Relaxed structures from a DFT study of an N dangling bond (backed by three Ga) near the interface of SiO2 on the polar faces of Al0.25Ga0.75N

They can include metastable forms and reference structures, such as a clean host or a free molecule. Learned potentials proposed many of the starting structures, and made any amorphous part.

A periodic cell (Al40Ga118H11N150O146Si66, charge -1), relaxed in HSE06:
531
Lattice="11.0371 11.4701 0 -11.9201 11.4701 0 0.8757 -0.6175 24.9292" pbc="T T T"
N -2.98 7.176 0.499
N -9.173 8.838 0.459
N 2.307 8.834 0.465
N -3.422 18.645 0.5
N -6.849 11.068 0.594
N 4.627 11.062 0.61
N -2.073 4.157 0.703
N 3.298 5.715 0.746
N 0.169 6.443 0.725
N -6.052 7.932 0.704
N 5.424 7.928 0.708
N -2.502 15.623 0.694
N 2.86 17.185 0.737
N -0.27 17.914 0.732
N -3.698 10.33 0.844
N -5.678 16.356 0.776
N 5.802 16.362 0.761
N 1.036 3.391 0.871
N -0.719 9.564 0.86
N 7.786 10.318 0.866
N -10.04 11.879 0.888
N 1.448 11.881 0.886
N -1.547 12.61 0.948
N 6.785 13.373 0.889
N 0.601 14.862 0.868
N -1.161 21.031 0.862
N -1.108 1.133 0.952
N -4.694 13.399 1.01
N -7.78 14.167 0.972
N 3.697 14.162 0.971
Ga -1.181 7.714 1.239
Ga -7.371 9.316 1.22
Ga 4.099 9.294 1.231
Ga -1.625 19.176 1.244
Ga -3.446 5.412 1.262
Ga 1.93 7.029 1.284
Ga -4.257 8.533 1.309
Ga 7.224 8.501 1.317
Al -10.42 10.061 1.294
Al 1.056 10.062 1.292
Ga -5.108 11.634 1.327
Ga -8.159 12.322 1.317
Ga 3.306 12.316 1.331
Ga -3.889 16.855 1.253
Ga 1.487 18.506 1.281
Ga -2.465 2.394 1.423
Ga 2.8 3.965 1.441
Ga -0.319 4.697 1.355
Al 5.03 6.159 1.391
Al -1.999 10.865 1.437
Ga 6.355 11.552 1.367
Ga -2.957 13.851 1.412
Ga 2.349 15.443 1.439
Ga -0.768 16.161 1.352
Al 4.583 17.647 1.388
Al 0.596 1.652 1.473
Al 9.49 10.851 1.45
Al 0.147 13.123 1.468
Ga -5.977 14.608 1.529
Ga 5.47 14.641 1.515
N -1.2 7.719 3.22
N -7.372 9.225 3.226
N 4.11 9.23 3.234
N 1.108 9.982 3.211
N -1.643 19.192 3.224
N 0.663 21.451 3.213
N 0.627 1.644 3.336
N -0.309 4.692 3.299
N -3.441 5.449 3.251
N 5.007 6.226 3.294
N 1.975 7.015 3.271
N -4.313 8.48 3.26
N 7.163 8.485 3.268
N -2.03 10.794 3.316
N 9.447 10.794 3.323
N -5.149 11.532 3.325
N 6.337 11.559 3.316
N -8.193 12.325 3.297
N 3.293 12.326 3.301
N 0.199 13.113 3.333
N -0.74 16.167 3.299
N -3.879 16.921 3.253
N 4.569 17.689 3.288
N 1.537 18.485 3.268
N 2.803 4 3.376
N -2.907 13.887 3.394
N 8.534 13.877 3.365
N 5.472 14.677 3.426
N 2.373 15.47 3.374
N -6.033 14.698 3.466
Ga -2.085 4.213 3.931
Al 3.267 5.749 3.915
Ga 0.168 6.484 3.879
Ga -2.963 7.225 3.893
Al -6.05 7.994 3.863
Al 5.427 7.989 3.871
Al 2.388 8.759 3.889
Ga -0.697 9.504 3.859
Ga -3.82 10.277 3.913
Ga 7.663 10.271 3.92
Ga -6.897 11.02 3.917
Ga 4.578 11.02 3.925
Ga -9.962 11.798 3.877
Ga 1.513 11.798 3.879
Ga -1.589 12.597 3.932
Ga 9.886 12.593 3.934
Ga -4.703 13.344 3.905
Ga 0.591 14.908 3.949
Ga -2.52 15.682 3.934
Al -5.598 16.449 3.93
Al 5.882 16.449 3.926
Al 2.825 17.222 3.914
Ga -0.271 17.953 3.878
Ga -3.404 18.687 3.897
Al 1.95 20.23 3.886
Ga -1.134 20.969 3.865
Ga 1.032 3.438 3.952
Ga 6.771 13.344 3.976
Ga -7.797 14.127 3.957
Ga 3.683 14.127 3.953
N 3.235 5.758 5.821
N -2.952 7.245 5.849
N -6.059 8.027 5.779
N 5.418 8.03 5.784
N 2.408 8.739 5.818
N -0.699 9.51 5.812
N -9.982 11.81 5.827
N 1.503 11.81 5.828
N 5.887 16.445 5.822
N -5.589 16.455 5.83
N 2.796 17.228 5.819
N 1.966 20.209 5.816
N -1.143 20.983 5.815
N 0.994 3.445 5.884
N -2.036 4.215 5.879
N 0.189 6.452 5.856
N -3.848 10.304 5.879
N 7.626 10.31 5.879
N -6.883 11.007 5.892
N 4.602 11.009 5.892
N -1.591 12.577 5.874
N 9.878 12.583 5.87
N -4.725 13.31 5.885
N 6.752 13.31 5.911
N -7.812 14.118 5.902
N 3.676 14.12 5.894
N 0.558 14.915 5.883
N -2.473 15.694 5.886
N -0.25 17.925 5.857
N -3.393 18.721 5.853
Al 1.931 6.982 6.422
Al -7.331 9.256 6.445
Al 4.146 9.255 6.449
Ga 1.058 10.032 6.449
Ga -2.044 10.78 6.442
Ga 9.434 10.781 6.445
Ga -2.942 13.866 6.433
Al 1.489 18.454 6.421
Ga 0.617 21.502 6.449
Ga 0.619 1.622 6.467
Ga 2.782 3.959 6.454
Al -0.293 4.697 6.452
Ga -3.397 5.466 6.515
Ga 5.015 6.25 6.5
Ga -1.173 7.744 6.454
Ga -4.3 8.51 6.491
Ga 7.178 8.507 6.494
Al -5.15 11.564 6.461
Al 6.327 11.557 6.484
Ga -8.219 12.309 6.475
Ga 3.261 12.312 6.478
Ga 0.178 13.093 6.468
Ga 8.543 13.869 6.456
Ga -6.015 14.653 6.464
Ga 5.458 14.66 6.487
Ga 2.341 15.43 6.453
Al -0.734 16.168 6.453
Ga -3.836 16.937 6.517
Ga 4.574 17.722 6.497
Ga -1.614 19.214 6.456
N -0.295 4.667 8.338
N 1.931 6.962 8.328
N -0.732 16.138 8.339
N 1.492 18.431 8.328
N 0.65 1.578 8.413
N 2.809 3.921 8.392
N -1.201 7.77 8.403
N -7.296 9.228 8.361
N 4.181 9.232 8.364
N -10.412 10.093 8.417
N 1.068 10.093 8.417
N -2.037 10.765 8.382
N 9.44 10.767 8.384
N -5.157 11.578 8.368
N 6.321 11.578 8.381
N -8.248 12.353 8.435
N 3.233 12.355 8.435
N 0.212 13.049 8.414
N -2.941 13.855 8.363
N 8.537 13.855 8.376
N -6.052 14.699 8.432
N 5.426 14.699 8.443
N 2.372 15.39 8.39
N -1.642 19.241 8.405
N -3.442 5.444 8.469
N 5.062 6.248 8.497
N -4.343 8.48 8.459
N 7.136 8.482 8.462
N -3.882 16.917 8.472
N 4.623 17.716 8.494
Ga 0.117 6.462 8.93
Ga 2.385 8.763 8.906
Al -7.799 14.147 8.925
Al 3.677 14.147 8.935
Ga -0.323 17.932 8.931
Ga 1.945 20.233 8.903
Ga 1.034 3.39 9.029
Ga -2.062 4.166 9.012
Ga 3.281 5.683 9.023
Ga -3.821 10.284 8.986
Ga 7.659 10.282 8.995
Ga -6.912 11.04 9.008
Ga 4.564 11.04 9.018
Al -9.965 11.838 9.034
Al 1.514 11.839 9.034
Ga -1.611 12.574 8.955
Ga 9.869 12.572 8.964
Ga -4.71 13.381 9.002
Ga 6.768 13.38 9.017
Ga 0.594 14.861 9.029
Ga -2.503 15.633 9.005
Ga 2.84 17.153 9.023
Ga -2.964 7.24 9.098
Al -6.053 8.007 9.143
Al 5.425 8.007 9.146
Ga -0.702 9.536 9.063
Al -5.598 16.42 9.125
Al 5.881 16.422 9.132
Ga -3.405 18.709 9.1
Ga -1.142 21.006 9.065
N 2.36 8.689 10.844
N -7.832 14.193 10.766
N 3.646 14.193 10.774
N 1.919 20.159 10.841
N -2.045 4.104 10.924
N 0.156 6.486 10.855
N -3.785 10.29 10.907
N 7.694 10.291 10.914
N -1.62 12.586 10.861
N 9.858 12.586 10.868
N -2.485 15.574 10.919
N -0.285 17.957 10.856
N 0.992 3.307 10.976
N 3.205 5.722 11.009
N -2.943 7.241 11.039
N -6.947 11.019 11.002
N 4.531 11.02 11.009
N -9.933 11.854 10.987
N 1.546 11.854 10.987
N -4.664 13.383 10.957
N 6.813 13.384 10.967
N 0.552 14.778 10.976
N 2.764 17.192 11.009
N -3.384 18.712 11.042
N -6.134 8.077 11.138
N 5.344 8.079 11.139
N -0.653 9.576 11.065
N -5.606 16.4 11.092
N 5.873 16.4 11.095
N -1.094 21.047 11.066
Al 1.877 6.952 11.153
Al 1.436 18.423 11.152
Al 0.547 1.538 11.544
Ga -0.28 4.672 11.513
Ga -10.306 10.046 11.544
Ga 1.171 10.046 11.545
Ga -2.047 10.832 11.516
Ga 9.433 10.831 11.524
Ga -5.126 11.583 11.503
Ga 6.352 11.582 11.511
Ga -8.123 12.463 11.459
Ga 3.353 12.463 11.468
Al 0.104 13.009 11.54
Al -2.898 13.837 11.534
Al 8.581 13.838 11.541
Ga -0.723 16.142 11.511
Ga 2.75 3.889 11.637
Al -7.535 9.332 11.646
Ga -6.097 14.549 11.563
Ga 5.38 14.55 11.573
Ga 2.307 15.361 11.642
Ga -3.317 5.406 11.655
Ga -1.146 7.736 11.728
Ga -4.259 8.543 11.672
Ga 7.219 8.541 11.677
Al 3.942 9.331 11.651
Ga -3.759 16.874 11.651
Ga -1.587 19.206 11.729
Ga 4.974 6.216 11.79
Ga 4.532 17.687 11.793
O -6.834 13.474 13.026
O 4.643 13.476 13.034
O -8.778 9.711 13.104
O 2.698 9.713 13.108
O 0.232 0.947 13.16
H 2.802 3.778 13.161
O -0.102 5.145 13.25
H -0.936 7.848 13.247
O -0.209 12.417 13.156
O -2.605 13.605 13.226
O 8.873 13.604 13.232
H 2.363 15.255 13.165
O -0.544 16.616 13.248
H -1.376 19.322 13.248
O -4.987 11.398 13.274
O 6.492 11.4 13.281
O -2.788 5.255 13.374
O -3.951 8.921 13.439
O 7.526 8.921 13.444
O -3.229 16.722 13.37
O 4.974 6.069 13.62
O 4.535 17.525 13.623
O -2.399 11.045 13.716
O 9.079 11.043 13.72
Si -1.624 12.553 13.933
Si 9.855 12.552 13.938
Si -3.981 10.413 14.021
Si 7.497 10.413 14.027
Si -1.4 5.237 14.182
Si -1.842 16.706 14.179
Si -6.711 13.746 14.635
Si 4.768 13.748 14.643
O 3.271 7.696 14.679
Si -8.471 9.271 14.686
Si 3.004 9.276 14.691
O 2.84 19.163 14.67
O -5.544 14.891 14.783
O 5.938 14.89 14.79
O -7.098 10.054 14.935
O 4.382 10.055 14.933
Si 4.14 6.354 14.966
Si 3.703 17.819 14.969
O -8.187 14.176 15.143
O -1.313 4.001 15.215
O 3.002 5.217 15.222
O -1.391 6.546 15.171
O 3.293 14.178 15.151
O -1.752 15.472 15.214
O 2.562 16.688 15.235
O -1.837 18.016 15.168
O -0.846 1.458 15.471
O -4.556 10.479 15.543
O 6.922 10.478 15.549
O -6.302 12.49 15.55
O -1.288 12.928 15.467
O 5.177 12.49 15.557
O 1.159 3.228 15.675
O 0.719 14.697 15.683
Si 2.691 3.742 15.81
O -9.613 9.538 15.802
O 1.87 9.555 15.811
Si 2.25 15.212 15.821
O -3.725 5.579 15.902
Si -6.097 10.923 15.854
Si 5.38 10.923 15.857
O -4.172 17.049 15.896
Si -0.405 2.947 15.996
Si -0.848 14.416 15.997
Si -4.798 15.536 16.076
Si 6.685 15.537 16.081
O -6.425 6.551 16.337
O 5.048 6.552 16.335
Si -2.531 6.658 16.291
Si -2.979 18.127 16.287
O -2.842 8.253 16.529
O 8.628 8.252 16.523
O -1.012 21.109 16.647
O -0.567 9.653 16.655
O -3.776 14.473 16.733
O 7.706 14.472 16.74
Si 0.962 9.395 17.162
O -5.983 15.723 17.166
O 5.499 15.723 17.172
Si 0.517 20.847 17.152
O 2.973 3.795 17.377
Si -2.014 9.384 17.36
Si 9.462 9.378 17.352
O -6.558 10.581 17.354
O 4.913 10.579 17.356
O 2.532 15.26 17.389
O -0.846 3.046 17.564
O -2.884 10.727 17.637
O 8.601 10.729 17.633
O -1.293 14.512 17.563
Si 5.589 5.749 17.671
O -2.011 6.166 17.743
Si 5.152 17.22 17.675
O -2.459 17.637 17.739
O 1.075 7.94 17.913
O 0.626 19.392 17.904
Si -2.397 2.956 18.073
Si -2.846 14.425 18.069
O -10.05 10.519 18.219
O 1.431 10.54 18.23
O -4.556 6.266 18.5
O 6.918 6.268 18.494
Si 3.123 4.605 18.742
O 4.385 5.625 18.73
O 3.947 17.096 18.733
Si 2.686 16.074 18.752
O -2.057 20.369 18.848
Si -3.043 5.767 18.926
O -1.606 8.906 18.854
Si -6.542 11.012 18.911
Si 4.94 11.015 18.911
O -3.038 13.048 18.864
O 8.454 13.048 18.868
Si -3.491 17.237 18.922
O 1.822 5.541 18.964
Si -3.45 11.501 18.968
Si 8.034 11.502 18.963
O 1.385 17.007 18.977
O -2.885 4.155 19.063
O -7.436 12.355 19.106
O 4.05 12.36 19.113
O -3.333 15.625 19.057
O -5.02 11.401 19.197
O 6.463 11.41 19.184
Si 1.383 7.065 19.273
Si 0.934 18.531 19.273
Si -10.239 11.084 19.741
O 3.376 3.419 19.794
O -7.034 9.722 19.78
O 4.455 9.731 19.793
Si 1.247 11.088 19.759
O 2.945 14.892 19.808
O 2.085 1.166 19.924
O 2.618 7.804 20.002
O 1.669 12.633 19.972
O 2.157 19.285 20.003
Si -8.353 13.311 20.062
Si 3.148 13.316 20.082
Si -1.522 9.836 20.189
Si 9.951 9.829 20.181
O -0.284 10.861 20.175
O 11.189 10.852 20.162
O -2.564 6.486 20.282
O 0.102 6.891 20.271
O -2.812 10.782 20.27
O 8.662 10.778 20.268
O -3.015 17.957 20.278
O -0.351 18.356 20.265
Si -8.212 9.103 20.716
Si 3.275 9.095 20.716
O 2.143 10.244 20.799
O -9.335 10.263 20.793
Si -1.289 7.12 21.06
Si -1.74 18.587 21.057
O -1.43 8.712 21.323
O -1.878 20.18 21.318
O -7.63 13.334 21.494
O 3.913 13.356 21.498
O -6.183 11.187 22.101
O 5.356 11.219 22.115
O -7.849 8.645 22.233
O 3.646 8.646 22.234
O -1.384 6.453 22.562
Si -6.711 12.611 22.588
Si 4.81 12.635 22.609
O -1.835 17.932 22.56
O -5.342 8.648 23.195
O 6.143 8.638 23.195
O 4.92 15.672 23.242
O 5.403 4.213 23.28
O 0.009 4.289 23.309
O 1.584 7.301 23.264
O -5.519 13.39 23.329
O -1.636 13.417 23.326
O -0.451 15.794 23.301
O 1.123 18.785 23.269
O -1.266 1.927 23.398
O -2.689 4.11 23.405
O 2.785 4.69 23.367
O -4.077 6.26 23.413
O 7.405 6.272 23.409
O 6.001 13.421 23.381
O -3.138 15.565 23.415
O 2.327 16.178 23.363
O 1.542 0.87 23.53
Ga -5.43 10.404 23.539
O -3.686 10.879 23.506
O 1.114 12.331 23.532
O 4.676 6.617 23.569
O -2.729 8.323 23.581
O 8.747 8.333 23.586
Si 2.727 8.368 23.565
Ga 6.025 10.376 23.552
O 10.339 10.351 23.65
O 7.769 10.906 23.601
O 4.244 18.086 23.563
Si 2.27 19.849 23.565
Ga 1.225 5.561 23.704
Si -2.518 6.742 23.689
O -9.456 9.863 23.686
O 2.049 9.858 23.69
O -1.118 10.341 23.657
O 3.692 12.136 23.748
Ga 6.583 15.197 23.741
Ga 0.765 17.046 23.708
Si -2.964 18.213 23.69
Si -1.259 3.469 23.817
O -7.811 12.138 23.752
Si -1.698 14.933 23.809
Ga -4.876 15.089 23.777
Ga -0.2 0.594 23.903
Si 4.234 5.071 23.875
Si -5.322 7.246 23.859
Si 6.155 7.231 23.862
Ga -0.645 12.068 23.904
Si 3.775 16.553 23.866
Si -2.602 9.856 24.007
Si 8.87 9.853 24.028
Si -9.204 11.412 24.062
Si 2.288 11.411 24.058
H 1.943 2.752 24.777
H 0.096 9.053 24.771
H 7.624 12.726 24.795
H 1.5 14.222 24.774
H -0.339 20.511 24.772
H -6.796 13.581 24.889
H 4.664 13.579 24.888
